Relaxed point defects in YB4 (P4/mbm)

Each is one defect in a periodic cell, named by the atoms that it adds and removes. Nearby atoms may have rearranged, and its site needn't be the most stable one. Unless it was free, the lattice is the bulk crystal's, which may come from another functional.

One interstitial Si atom (B64SiY16), relaxed in r2SCAN with the lattice free:
81
Lattice="-7.1318 -7.1318 0 -7.136 7.136 0 7.1339 -0.0021 -8.1162" pbc="T T T"
Y -2.3 -1.285 -8.111
B -3.589 -3.551 -7.297
B -0.033 0.005 -7.297
B -7.145 0.059 -7.305
B -3.644 3.56 -7.305
B 0.726 2.821 -6.903
B -3.331 -4.815 -6.093
B 0.553 -4.138 -6.093
B -4.866 -3.857 -6.093
B -2.362 -3.272 -6.093
B -0.68 -2.904 -6.093
B -3.911 -2.304 -6.093
B -0.313 -1.223 -6.093
B -7.359 -1.128 -6.093
B -4.215 -0.6 -6.093
B 2.923 -0.619 -6.093
B 1.23 -0.254 -6.093
B -5.884 -0.197 -6.093
B -8.407 0.304 -6.093
B -1.28 0.326 -6.093
B -2.985 0.63 -6.093
B 4.166 0.624 -6.093
B -6.894 1.315 -6.093
B 0.272 1.281 -6.093
B -3.388 2.299 -6.093
B -4.9 3.309 -6.093
B -2.457 3.775 -6.093
Si -0.573 4.121 -6.093
B -3.889 4.822 -6.093
B 0.726 2.821 -5.283
B -3.589 -3.551 -4.889
B -0.033 0.005 -4.889
B -7.145 0.059 -4.881
B -3.644 3.56 -4.881
Y -1.336 -4.846 -4.068
Y 1.261 -2.249 -4.068
Y -2.3 -1.285 -4.075
Y -4.858 -5.858 -3.987
Y -9.444 -1.273 -4.009
Y -4.91 1.325 -4.038
Y -5.81 -2.21 -3.882
Y -1.374 2.225 -3.882
B -3.607 -3.558 -3.244
B -7.163 0.016 -3.239
B -0.027 0.023 -3.244
B -3.601 3.578 -3.239
B -2.351 -3.271 -2.054
B -0.313 -1.234 -2.054
B -6.891 1.269 -2.055
B -6.547 2.962 -2.131
B -4.854 3.306 -2.055
B -7.791 4.206 -2.072
B -3.324 -4.803 -2.039
B -4.852 -3.828 -2.015
B -7.789 -2.928 -1.998
B -3.867 -2.301 -2.029
B -7.447 -1.232 -2.016
B -11.358 -0.615 -2.028
B -4.225 -0.617 -2.042
B -5.915 -0.258 -2.03
B 1.219 -0.26 -2.039
B -8.417 0.285 -2.041
B -1.284 0.283 -2.029
B -10.102 0.642 -2.028
B -2.968 0.64 -2.042
B 0.243 1.267 -2.015
B -3.327 2.331 -2.03
B -2.353 3.863 -2.016
B -3.869 4.833 -2.041
B -6.545 -4.172 -1.939
B -3.599 -3.556 -0.831
B -7.161 0.025 -0.826
B -0.029 0.014 -0.831
B -3.609 3.576 -0.826
Y -8.508 2.227 -0.188
Y -5.812 4.923 -0.188
Y -2.31 -1.275 -0.061
Y -4.86 1.276 -0.082
Y -8.47 -4.843 -0.002
Y -5.873 -2.247 -0.002
Y -12.044 1.328 -0.031
